Relaxed structures from a DFT study of interstitial H in amorphous In-Ga-Zn oxide (In:Ga:Zn = 2:1:1)

They can include metastable forms and reference structures, such as a clean host or a free molecule. Learned potentials proposed many of the starting structures, and made any amorphous part.

A periodic cell (Ga18HIn36O99Zn18, charge +1), relaxed in HSE06:
172
Lattice="12.996 0 0 0 12.996 0 0 0 12.996" pbc="T T T"
O 3.288 1.093 0.115
O 2.988 6.315 0.1
O 5.33 8.402 0.107
Zn 4.168 11.641 0.127
O 10.975 12.498 0.242
O 10.456 2.229 0.297
In 10.497 6.487 0.415
O 8.386 12.624 0.441
In 7.362 8.591 0.491
O 5.548 12.836 0.826
In 12.093 3.538 1.006
In 4.835 6.673 1.115
Ga 9.762 0.692 1.215
Zn 8.824 3.717 1.19
O 9.023 7.66 1.223
O 1.088 10.373 1.206
Zn 5.976 3.875 1.32
Zn 2.505 4.409 1.407
Ga 2.557 9.028 1.409
O 0.605 5.045 1.516
O 8.17 1.943 1.563
O 1.052 0.313 1.824
O 10.45 4.72 1.755
O 3.707 10.645 1.83
Zn 7.05 12.012 1.804
In 4.285 1.196 1.939
O 1.15 7.827 1.87
O 7.078 10.127 1.9
O 11.539 7.331 2.123
O 6.466 7.44 2.342
O 4.13 5.211 2.438
O 7.417 4.485 2.528
O 3.805 8.097 2.451
O 2.732 2.853 2.637
In 12.786 9.425 2.602
O 10.838 10.128 2.583
In 5.345 9.463 2.743
In 2.087 11.733 2.656
O 12.22 2.475 2.894
O 5.478 2.572 2.888
O 10.069 0.359 3.019
In 9.846 8.322 2.951
In 0.15 6.397 3.178
In 1.142 1.755 3.34
Ga 7.228 6.122 3.338
In 7.408 2.016 3.49
O 6.836 12.949 3.502
O 3.249 0.303 3.632
Ga 10.179 4.902 3.565
Zn 4.173 3.713 3.749
Zn 3.586 6.613 3.81
Zn 10.249 11.502 3.782
Ga 10.817 1.802 3.868
O 9.032 6.312 3.922
O 0.901 10.721 3.922
O 9.602 3.23 4.166
O 11.8 5.21 4.39
O 1.804 6.078 4.42
O 12.9 8.171 4.502
H 0.059 3.857 4.692
O 5.872 10.118 4.658
O 9.68 8.826 4.911
Ga 6.806 11.768 4.906
O 6.401 6.498 4.985
O 0.733 3.298 5.129
O 8.64 11.561 5.239
O 1.02 0.679 5.263
O 3.638 7.88 5.282
O 4.16 4.595 5.419
O 11.445 11.297 5.397
Ga 2.939 0.442 5.491
O 7.367 2.417 5.518
O 10.936 1.346 5.636
Zn 8.839 7.059 5.79
In 11.579 9.108 5.827
In 0.516 11.585 5.782
In 1.632 7.881 5.902
In 5.535 8.379 5.867
In 2.127 4.71 5.96
O 2.725 11.712 6.083
Ga 11.774 5.559 6.234
Zn 12.716 1.937 6.314
O 5.76 12.507 6.261
Zn 10.203 12.638 6.286
In 9.233 3.155 6.38
Zn 8.891 10.019 6.379
In 6.025 5.075 6.474
O 10.698 6.99 6.553
O 7.587 8.533 6.609
O 3.76 1.599 6.66
In 5.885 1.606 6.711
O 0.448 6.089 6.74
O 8.192 5.021 6.849
O 0.61 9.576 6.767
O 11.166 4.014 6.965
In 4.313 11.389 7.345
O 4.705 9.342 7.588
O 10.504 9.594 7.606
O 5.526 3.549 7.799
O 5.899 6.747 7.921
O 2.237 4.413 7.954
O 2.321 7.445 7.956
O 12.737 11.979 8.023
O 9.473 12.241 7.98
O 12.719 1.975 8.203
O 9.653 2.38 8.257
Zn 10.568 7.768 8.313
Ga 7.221 8.004 8.32
O 7.03 1.36 8.43
In 1.107 10.444 8.625
In 3.589 3.08 8.658
Ga 11.34 3.171 8.742
Zn 8.522 5.334 8.745
In 1.025 6.009 8.791
Ga 3.626 8.4 8.778
O 2.388 12.21 8.825
O 8.813 7.28 9.028
In 10.959 11.192 9.015
In 0.897 0.607 9.192
O 5.12 11.68 9.217
In 8.846 0.75 9.32
O 12.086 7.226 9.49
Zn 5.798 0.387 9.568
Zn 6.637 3.038 9.568
O 12.579 4.52 9.567
Zn 5.367 5.927 9.609
O 7.396 9.284 9.568
O 2.672 9.662 9.743
O 9.974 4.738 9.862
O 4.908 2.008 10.01
O 2.116 2.249 10.071
O 7.043 4.923 10.08
O 4.138 4.614 10.268
O 4.405 7.585 10.281
O 12.817 10.122 10.262
Zn 3.413 11.463 10.331
Ga 11.372 5.761 10.549
O 10.253 9.711 10.532
O 10.214 12.615 10.545
O 11.056 2.554 10.583
In 6.591 10.784 10.63
Ga 8.771 8.408 10.727
Ga 11.763 8.589 10.838
O 7.193 12.74 10.844
O 8.14 2.226 10.933
O 1.444 5.819 10.898
In 0.808 3.608 11.049
O 0.217 0.078 11.093
Ga 9.52 3.422 11.169
O 10.369 7.284 11.429
Ga 3.148 5.429 11.527
O 4.806 10.527 11.595
O 7.605 7.335 11.718
Ga 4.229 8.756 11.708
In 11.476 0.949 11.785
In 3.979 2.493 11.761
Ga 7.337 5.543 11.839
O 8.119 9.955 12.009
In 1.057 10.156 12.037
In 9.598 11.375 12.148
O 2.427 11.751 12.064
O 12 5.346 12.316
O 12.818 8.402 12.323
O 2.573 3.84 12.434
O 8.876 4.654 12.454
O 2.611 8.841 12.55
In 7.071 1.052 12.579
O 0.164 2.377 12.614
In 1.366 0.521 12.781
O 5.699 2.532 12.929
O 5.899 5.302 12.936
In 0.845 6.707 12.992

A periodic cell (Ga18HIn36O99Zn18, charge -1), relaxed in r2SCAN:
172
Lattice="12.996 0 0 0 12.996 0 0 0 12.996" pbc="T T T"
O 5.659 2.506 0.023
O 3.337 0.968 0.09
O 10.365 2.47 0.075
O 3.021 6.252 0.121
O 5.359 8.456 0.113
Zn 4.186 11.698 0.112
In 10.496 6.495 0.398
In 7.409 8.636 0.413
O 11.156 12.835 0.442
O 8.518 12.617 0.465
O 5.649 12.814 0.812
In 12.091 3.593 0.93
In 4.862 6.708 1.102
Ga 9.786 0.858 1.211
Zn 8.763 3.846 1.204
O 8.983 7.617 1.22
O 1.105 10.41 1.179
Zn 5.918 3.924 1.349
Zn 2.57 4.422 1.388
Ga 2.571 9.053 1.422
O 8.199 2.007 1.506
O 0.65 5.037 1.507
O 10.451 4.769 1.761
O 1.166 7.834 1.845
O 3.742 10.668 1.812
Zn 7.158 12.009 1.797
O 1.124 0.383 1.887
In 4.363 1.206 1.921
O 7.184 10.128 1.896
O 11.549 7.415 2.082
O 6.479 7.493 2.328
O 4.237 5.196 2.431
O 7.399 4.544 2.507
O 3.82 8.1 2.456
In 12.769 9.44 2.546
O 2.829 2.847 2.557
O 10.812 10.216 2.587
In 5.392 9.479 2.7
In 2.136 11.777 2.706
O 12.171 2.463 2.76
O 5.55 2.57 2.929
In 9.808 8.387 2.904
O 9.945 0.483 3.062
In 0.154 6.394 3.17
Ga 7.21 6.172 3.337
In 1.138 1.916 3.371
In 7.495 1.996 3.489
O 6.86 12.949 3.476
O 3.397 0.285 3.642
Ga 10.155 4.957 3.564
Zn 4.203 3.682 3.762
Zn 3.664 6.582 3.839
Zn 10.222 11.603 3.78
Ga 10.854 1.867 3.877
O 8.994 6.351 3.938
O 0.939 10.671 3.896
O 9.586 3.269 4.141
O 11.73 5.348 4.379
O 1.843 6.104 4.382
O 12.905 8.18 4.465
O 5.908 10.135 4.631
O 6.314 6.512 4.942
O 9.663 8.834 4.874
Ga 6.821 11.785 4.897
O 0.898 3.18 5.075
O 1.051 0.596 5.212
O 8.658 11.613 5.242
O 3.646 7.903 5.268
O 11.465 11.364 5.346
O 4.157 4.607 5.398
Ga 2.956 0.449 5.466
O 7.384 2.44 5.514
O 10.995 1.416 5.642
Zn 8.896 7.062 5.818
In 11.582 9.122 5.774
In 0.545 11.575 5.757
In 2.066 4.637 5.892
In 1.639 7.866 5.874
In 5.532 8.408 5.864
O 2.77 11.688 6.022
Zn 12.848 2.047 6.245
Ga 11.782 5.597 6.216
Zn 8.876 10.03 6.311
O 5.801 12.508 6.273
Zn 10.317 12.69 6.332
In 9.256 3.175 6.354
In 6.027 5.075 6.441
O 10.732 7.053 6.603
O 7.592 8.525 6.58
O 3.78 1.559 6.707
In 5.928 1.599 6.726
O 0.472 6.092 6.707
O 0.616 9.57 6.745
O 8.212 5.067 6.826
O 11.166 4.067 6.973
In 4.298 11.432 7.368
O 10.482 9.694 7.467
O 4.693 9.367 7.593
O 5.562 3.545 7.781
O 2.263 4.44 7.932
O 5.848 6.758 7.877
O 2.298 7.501 7.976
O 12.778 11.964 8.02
O 9.573 12.36 8.027
O 12.739 1.961 8.142
O 9.63 2.413 8.229
Ga 7.214 7.969 8.289
Zn 10.537 7.924 8.356
O 7.092 1.372 8.451
In 3.608 3.072 8.61
In 1.131 10.399 8.618
Ga 11.345 3.143 8.703
Zn 8.594 5.265 8.747
In 1.022 6.011 8.777
Ga 3.644 8.404 8.79
O 2.457 12.173 8.778
O 8.786 7.214 8.978
In 10.97 11.173 9.037
In 0.925 0.579 9.132
O 5.177 11.677 9.224
In 8.925 0.793 9.432
Zn 5.831 0.393 9.549
O 12.123 7.165 9.465
O 7.354 9.261 9.53
Zn 6.693 3.041 9.561
O 12.589 4.467 9.56
Zn 5.377 5.926 9.573
O 2.693 9.658 9.805
O 4.955 2.019 9.995
O 2.16 2.204 10.033
O 9.977 4.674 9.955
O 7.045 4.926 10.043
O 10.27 9.394 10.072
O 4.165 4.605 10.23
O 12.799 10.113 10.242
O 4.43 7.58 10.292
Zn 3.467 11.473 10.331
O 11.001 2.399 10.454
Ga 11.381 5.732 10.532
Ga 8.761 8.39 10.661
In 6.703 10.815 10.654
O 10.238 12.462 10.683
Ga 11.77 8.546 10.819
O 7.21 12.8 10.846
O 1.49 5.78 10.893
O 8.154 2.264 11
In 0.862 3.582 11.015
O 0.283 0.029 11.056
Ga 9.622 3.358 11.363
O 10.388 7.247 11.432
Ga 3.206 5.397 11.522
O 4.87 10.565 11.598
In 11.536 0.922 11.732
In 3.993 2.418 11.749
O 7.578 7.346 11.662
Ga 4.266 8.8 11.694
Ga 7.331 5.55 11.8
O 8.242 9.955 11.93
In 1.079 10.123 12.004
O 2.449 11.72 12.037
O 12.907 8.328 12.239
O 12.019 5.29 12.31
O 2.608 3.794 12.417
O 8.867 4.751 12.48
In 9.907 11.267 12.481
In 7.117 1.059 12.598
O 0.172 2.35 12.576
O 2.656 8.818 12.563
H 11.072 9.987 12.697
In 1.356 0.471 12.821
O 5.871 5.306 12.885
In 0.893 6.673 12.981

A periodic cell (Ga18HIn36O99Zn18, charge -1), relaxed in HSE06:
172
Lattice="12.996 0 0 0 12.996 0 0 0 12.996" pbc="T T T"
In 0.883 6.674 0.006
O 3.332 1.038 0.08
O 10.364 2.475 0.078
O 3.011 6.296 0.088
O 5.367 8.422 0.089
Zn 4.192 11.665 0.109
In 10.495 6.512 0.409
In 7.407 8.633 0.409
O 11.123 12.84 0.418
O 8.496 12.632 0.457
O 5.612 12.838 0.805
In 12.083 3.607 0.93
In 4.854 6.699 1.099
Ga 9.776 0.858 1.213
Zn 8.774 3.845 1.222
O 9.001 7.657 1.229
O 1.103 10.404 1.189
Zn 5.948 3.903 1.317
Zn 2.551 4.408 1.393
Ga 2.573 9.054 1.416
O 8.211 2.008 1.54
O 0.644 5.052 1.514
O 10.451 4.78 1.768
O 3.735 10.661 1.815
Zn 7.12 12.016 1.776
O 1.153 0.394 1.875
In 4.318 1.199 1.924
O 1.17 7.841 1.861
O 7.129 10.135 1.853
O 11.559 7.402 2.091
O 6.469 7.483 2.325
O 4.183 5.212 2.42
O 3.825 8.104 2.441
O 7.388 4.549 2.509
O 2.814 2.834 2.574
In 12.795 9.442 2.572
O 10.854 10.201 2.619
In 5.386 9.468 2.699
In 2.135 11.778 2.686
O 12.176 2.474 2.758
O 5.536 2.562 2.885
In 9.848 8.386 2.909
O 9.979 0.479 3.053
In 0.157 6.404 3.185
Ga 7.207 6.173 3.341
In 1.125 1.912 3.375
In 7.456 1.965 3.483
O 6.861 12.928 3.476
O 3.412 0.251 3.632
Ga 10.164 4.965 3.572
Zn 4.212 3.698 3.739
Zn 3.626 6.606 3.825
Zn 10.253 11.606 3.791
Ga 10.854 1.875 3.874
O 8.991 6.348 3.938
O 0.969 10.676 3.892
O 9.612 3.285 4.169
O 11.733 5.369 4.387
O 1.827 6.106 4.405
O 12.918 8.192 4.487
O 5.915 10.114 4.619
O 9.693 8.828 4.87
Ga 6.833 11.765 4.895
O 6.315 6.507 4.95
O 0.925 3.16 5.085
O 1.075 0.574 5.197
O 8.666 11.592 5.229
O 3.637 7.913 5.269
O 4.159 4.595 5.395
O 11.498 11.355 5.362
Ga 2.975 0.434 5.454
O 7.398 2.391 5.499
O 11.034 1.399 5.622
In 0.577 11.558 5.745
Zn 8.912 7.088 5.803
In 11.595 9.13 5.787
In 2.075 4.628 5.888
In 1.641 7.858 5.901
In 5.53 8.398 5.852
O 2.787 11.69 6.051
Zn 12.861 2.028 6.243
Ga 11.781 5.598 6.225
Zn 8.89 10.023 6.308
O 5.823 12.487 6.276
Zn 10.36 12.694 6.348
In 9.241 3.191 6.355
In 6.012 5.082 6.454
O 10.734 7.052 6.611
O 7.591 8.522 6.574
O 3.812 1.545 6.674
In 5.939 1.586 6.723
O 0.47 6.083 6.72
O 8.182 5.031 6.848
O 0.634 9.583 6.761
O 11.148 4.078 6.982
In 4.327 11.411 7.357
O 10.491 9.688 7.471
O 4.702 9.352 7.579
O 5.551 3.537 7.77
O 2.27 4.434 7.919
O 5.859 6.754 7.884
O 2.305 7.471 7.974
O 9.572 12.36 8.025
O 12.743 1.961 8.143
O 12.741 11.962 8.061
O 9.64 2.4 8.204
Ga 7.218 7.972 8.282
O 7.088 1.369 8.448
Zn 10.546 7.917 8.367
In 3.61 3.081 8.614
In 1.109 10.43 8.637
Ga 11.345 3.135 8.698
Zn 8.589 5.272 8.764
In 1.021 5.989 8.774
Ga 3.634 8.406 8.774
O 2.413 12.191 8.799
O 8.785 7.221 8.979
In 10.949 11.171 9.041
In 0.908 0.591 9.15
O 5.151 11.685 9.217
In 8.932 0.802 9.41
O 12.124 7.157 9.484
O 7.352 9.259 9.527
Zn 5.832 0.393 9.55
Zn 6.679 3.036 9.562
O 12.579 4.455 9.575
Zn 5.375 5.932 9.582
O 2.69 9.667 9.761
O 4.936 2.017 9.986
O 2.152 2.227 10.021
O 9.974 4.675 9.976
O 7.037 4.922 10.054
O 10.285 9.391 10.076
O 4.157 4.611 10.237
O 4.417 7.589 10.278
O 12.818 10.11 10.282
Zn 3.444 11.469 10.325
O 10.974 2.381 10.443
Ga 11.382 5.727 10.549
In 6.686 10.803 10.641
Ga 8.764 8.396 10.663
O 10.229 12.467 10.672
Ga 11.784 8.541 10.832
O 7.189 12.777 10.844
O 1.474 5.758 10.881
O 8.16 2.237 10.981
In 0.872 3.582 11.012
O 0.284 0.076 11.078
Ga 9.61 3.349 11.363
O 10.395 7.254 11.446
Ga 3.186 5.409 11.515
O 4.866 10.55 11.584
In 11.527 0.933 11.734
In 4.02 2.46 11.746
O 7.602 7.339 11.673
Ga 4.264 8.788 11.69
Ga 7.33 5.547 11.808
O 8.225 9.954 11.918
In 1.073 10.136 12.031
O 2.445 11.739 12.053
O 12.008 5.309 12.332
O 12.917 8.324 12.256
O 2.623 3.811 12.422
O 8.847 4.727 12.485
In 9.88 11.284 12.453
In 7.113 1.042 12.572
O 0.166 2.384 12.575
O 2.662 8.858 12.56
H 11.023 9.999 12.72
In 1.375 0.512 12.813
O 5.718 2.523 12.947
O 5.87 5.312 12.892

A periodic cell (Ga18HIn36O99Zn18, charge -1), relaxed in r2SCAN:
172
Lattice="12.996 0 0 0 12.996 0 0 0 12.996" pbc="T T T"
O 5.969 5.276 0.038
O 5.537 2.509 0.136
O 5.293 8.366 0.144
Zn 4.151 11.668 0.116
O 10.408 2.29 0.176
O 2.991 6.085 0.15
O 10.974 12.515 0.295
In 10.491 6.461 0.429
In 7.324 8.57 0.51
O 8.389 12.641 0.474
O 5.61 12.793 0.799
In 12.122 3.528 1.015
Ga 9.743 0.752 1.217
In 4.798 6.635 1.161
O 9.023 7.681 1.198
O 1.13 10.322 1.194
Zn 8.716 3.83 1.276
Zn 2.51 4.453 1.292
O 8.167 1.994 1.543
Zn 5.827 3.926 1.516
O 0.597 5.032 1.518
Ga 2.569 8.983 1.454
O 0.998 0.218 1.805
In 4.33 1.228 1.817
O 10.453 4.699 1.772
O 3.741 10.6 1.815
Zn 7.068 11.958 1.81
O 1.151 7.769 1.862
O 7.1 10.084 1.959
O 2.777 2.753 2.06
O 11.541 7.357 2.115
O 6.452 7.425 2.371
O 4.234 5.098 2.49
O 3.785 8.019 2.517
O 7.39 4.482 2.646
In 12.78 9.405 2.569
O 10.829 10.184 2.565
In 2.131 11.713 2.696
In 5.334 9.412 2.795
O 12.312 2.511 2.925
In 9.834 8.366 2.938
O 10.097 0.437 3.023
O 5.474 2.506 3.021
In 1.302 1.786 3.198
In 0.159 6.358 3.198
Ga 7.247 6.156 3.395
O 3.213 0.357 3.534
In 7.443 1.996 3.517
O 6.884 12.925 3.48
Ga 10.183 4.928 3.584
Zn 4.08 3.569 3.841
Zn 10.236 11.543 3.797
Ga 10.893 1.855 3.901
O 9.071 6.381 3.865
O 0.889 10.686 3.912
Zn 3.717 6.431 4.005
O 9.61 3.246 4.155
O 11.765 5.268 4.411
O 1.817 5.992 4.459
O 12.893 8.15 4.478
O 5.876 10.162 4.673
O 2.598 2.666 4.8
O 9.639 8.941 4.903
Ga 6.827 11.792 4.922
O 6.667 6.665 5.115
O 0.815 0.773 5.227
O 8.675 11.636 5.249
O 3.672 7.916 5.28
O 4.261 4.871 5.358
O 11.435 11.34 5.408
Ga 2.807 0.831 5.452
O 7.436 2.308 5.559
O 10.865 1.432 5.699
Zn 8.746 7.254 5.704
In 0.528 11.668 5.735
H 0.325 3.517 5.753
In 11.58 9.128 5.807
In 2.03 4.44 5.88
In 1.64 7.818 5.885
O 2.675 11.997 5.938
In 5.501 8.52 5.988
Ga 11.736 5.58 6.239
Zn 12.702 2.075 6.313
O 5.84 12.521 6.309
Zn 10.22 12.691 6.325
In 9.24 3.098 6.421
In 6.034 5.143 6.495
O 10.596 7.013 6.494
Zn 8.925 10.169 6.501
O 7.575 8.729 6.699
O 0.62 9.592 6.691
In 5.915 1.606 6.767
O 0.377 6.174 6.775
O 3.801 1.384 7.031
O 8.13 4.884 6.971
O 11.049 4.117 7.085
In 4.161 11.669 7.341
O 4.532 9.547 7.6
O 10.534 9.582 7.638
O 5.52 3.561 7.793
O 2.29 4.461 7.917
O 5.877 6.845 7.921
O 2.293 7.558 7.967
O 12.735 11.954 8.015
O 9.445 12.172 7.991
O 12.676 1.973 8.224
O 9.672 2.296 8.323
Zn 10.546 7.724 8.274
Ga 7.266 8.011 8.348
O 7.024 1.398 8.523
In 3.585 3.038 8.629
In 1.081 10.323 8.584
O 2.394 12.072 8.744
Ga 11.3 3.18 8.773
Zn 8.575 5.262 8.803
In 1.059 6.037 8.772
Ga 3.602 8.49 8.809
In 0.886 0.514 9.082
O 8.816 7.238 9.058
In 10.979 11.166 9.056
O 5.089 11.746 9.254
In 8.808 0.702 9.382
O 12.028 7.217 9.477
Zn 6.651 3.099 9.559
O 12.646 4.545 9.577
Zn 5.362 5.976 9.613
O 7.424 9.298 9.597
Zn 5.743 0.445 9.658
O 2.571 9.617 9.904
O 2.105 2.105 9.955
O 10.001 4.644 9.954
O 4.957 2.101 10.106
O 7.025 4.946 10.107
O 4.113 4.671 10.232
O 4.481 7.667 10.246
O 12.744 10.077 10.198
Zn 3.4 11.433 10.329
O 11.246 2.575 10.637
Ga 11.39 5.741 10.555
O 10.204 9.716 10.607
In 6.572 10.807 10.63
O 10.215 12.588 10.577
Ga 8.753 8.399 10.765
Ga 11.707 8.563 10.834
In 0.635 3.295 10.937
O 1.467 6.237 10.86
O 7.206 12.766 10.867
O 0.238 0.018 11.023
O 8.203 2.235 11.057
Ga 9.654 3.337 11.402
Ga 3 5.429 11.418
O 10.339 7.251 11.436
O 4.795 10.508 11.618
O 7.557 7.334 11.717
Ga 4.222 8.74 11.727
In 11.51 0.87 11.788
In 3.894 2.503 11.797
Ga 7.343 5.531 11.872
In 1.096 10.016 11.972
O 2.395 11.621 12.031
O 8.059 9.972 12.056
O 2.326 3.808 12.163
In 9.582 11.353 12.213
O 12.012 5.319 12.319
O 12.739 8.42 12.346
O 8.906 4.709 12.523
In 7.049 1.111 12.631
O 2.606 8.66 12.596
O 0.142 2.217 12.686
In 1.359 0.376 12.781
O 3.346 0.856 12.921
In 0.842 6.716 12.966

A periodic cell (Ga18HIn36O99Zn18, charge -1), relaxed in HSE06:
172
Lattice="12.996 0 0 0 12.996 0 0 0 12.996" pbc="T T T"
O 5.949 5.276 0.025
O 5.552 2.505 0.116
O 2.982 6.098 0.137
O 5.309 8.344 0.127
Zn 4.148 11.651 0.115
O 10.419 2.277 0.22
O 10.946 12.512 0.275
In 10.492 6.477 0.439
In 7.333 8.57 0.512
O 8.376 12.654 0.479
O 5.583 12.809 0.802
In 12.117 3.528 1.026
Ga 9.744 0.746 1.228
In 4.798 6.633 1.156
O 9.038 7.706 1.215
O 1.132 10.307 1.201
Zn 8.734 3.814 1.289
Zn 2.505 4.454 1.293
Ga 2.572 8.975 1.448
Zn 5.833 3.925 1.505
O 0.592 5.035 1.521
O 8.169 1.985 1.577
O 1.016 0.223 1.784
In 4.306 1.234 1.803
O 10.458 4.709 1.773
O 3.734 10.595 1.818
Zn 7.04 11.966 1.806
O 1.155 7.765 1.864
O 7.058 10.089 1.926
O 2.768 2.746 2.061
O 11.553 7.345 2.125
O 6.45 7.42 2.362
O 4.215 5.101 2.474
O 3.795 8.02 2.506
O 7.385 4.492 2.632
In 12.807 9.402 2.59
O 10.868 10.164 2.591
In 2.131 11.715 2.673
In 5.33 9.407 2.789
O 12.324 2.506 2.929
In 9.872 8.357 2.946
O 10.125 0.432 3.024
O 5.464 2.495 3.001
In 1.304 1.774 3.196
In 0.171 6.363 3.206
Ga 7.25 6.158 3.388
O 3.202 0.352 3.521
In 7.407 1.963 3.518
O 6.884 12.903 3.495
Ga 10.197 4.938 3.586
Zn 4.074 3.567 3.825
Zn 10.283 11.548 3.797
Ga 10.893 1.863 3.901
O 9.071 6.38 3.862
O 0.909 10.701 3.904
Zn 3.711 6.425 4.013
O 9.637 3.266 4.173
O 11.771 5.294 4.415
O 1.81 5.987 4.48
O 12.914 8.161 4.495
O 5.884 10.14 4.662
O 2.59 2.659 4.787
O 9.675 8.922 4.904
Ga 6.831 11.773 4.934
O 6.656 6.652 5.106
O 0.826 0.76 5.231
O 4.268 4.858 5.35
O 3.668 7.914 5.285
O 8.68 11.618 5.252
Ga 2.812 0.83 5.446
O 11.465 11.336 5.417
O 7.445 2.284 5.548
O 10.869 1.427 5.692
Zn 8.76 7.241 5.701
In 0.556 11.659 5.726
H 0.328 3.527 5.755
In 11.602 9.135 5.817
In 2.038 4.422 5.867
In 1.647 7.807 5.913
In 5.497 8.516 5.98
O 2.687 12.004 5.954
Ga 11.741 5.58 6.248
Zn 12.698 2.061 6.316
O 5.84 12.509 6.315
Zn 10.228 12.682 6.327
In 9.24 3.109 6.416
In 6.03 5.146 6.494
O 10.597 7.004 6.511
Zn 8.935 10.135 6.47
O 7.571 8.714 6.691
O 0.64 9.602 6.708
In 5.931 1.594 6.767
O 0.368 6.188 6.799
O 3.822 1.402 7.003
O 8.117 4.869 6.973
O 11.05 4.116 7.087
In 4.163 11.66 7.347
O 4.532 9.543 7.585
O 10.545 9.589 7.629
O 5.516 3.558 7.777
O 2.286 4.441 7.894
O 5.888 6.842 7.917
O 2.316 7.517 7.969
O 9.456 12.202 8.004
O 12.711 11.953 8.054
O 12.662 1.967 8.229
O 9.658 2.32 8.318
Zn 10.551 7.733 8.281
Ga 7.263 8.02 8.347
O 7.025 1.397 8.524
In 3.583 3.032 8.612
In 1.055 10.352 8.603
O 2.37 12.091 8.746
Ga 11.298 3.178 8.777
Zn 8.57 5.28 8.803
In 1.07 6.009 8.771
Ga 3.595 8.495 8.797
In 0.866 0.521 9.095
O 8.812 7.255 9.059
In 10.957 11.171 9.06
O 5.071 11.753 9.256
In 8.818 0.725 9.376
Zn 6.621 3.109 9.544
O 12.02 7.219 9.498
O 12.641 4.53 9.598
Zn 5.357 5.986 9.61
O 7.404 9.294 9.608
Zn 5.757 0.443 9.658
O 2.093 2.12 9.929
O 2.561 9.624 9.868
O 9.998 4.669 9.96
O 4.937 2.098 10.087
O 7.021 4.95 10.112
O 4.103 4.683 10.215
O 4.479 7.685 10.234
O 12.755 10.082 10.234
Zn 3.38 11.428 10.324
O 11.189 2.568 10.639
Ga 11.392 5.748 10.569
O 10.206 9.717 10.588
In 6.561 10.806 10.627
O 10.2 12.6 10.579
Ga 8.754 8.404 10.768
Ga 11.71 8.569 10.846
In 0.666 3.306 10.939
O 1.455 6.187 10.857
O 7.191 12.754 10.879
O 0.225 0.07 11.037
O 8.193 2.22 11.061
Ga 9.621 3.354 11.373
Ga 3.004 5.421 11.421
O 10.34 7.271 11.457
O 4.794 10.504 11.612
O 7.58 7.33 11.736
Ga 4.233 8.736 11.726
In 11.49 0.89 11.798
In 3.918 2.503 11.79
Ga 7.336 5.531 11.877
In 1.096 10.012 11.991
O 8.066 9.974 12.05
O 2.376 11.627 12.033
O 2.361 3.795 12.163
In 9.551 11.382 12.194
O 12.002 5.348 12.335
O 12.76 8.405 12.343
O 8.886 4.687 12.525
In 7.049 1.106 12.632
O 2.619 8.678 12.591
O 0.135 2.255 12.672
In 1.359 0.402 12.767
O 3.336 0.875 12.903
In 0.834 6.703 12.97
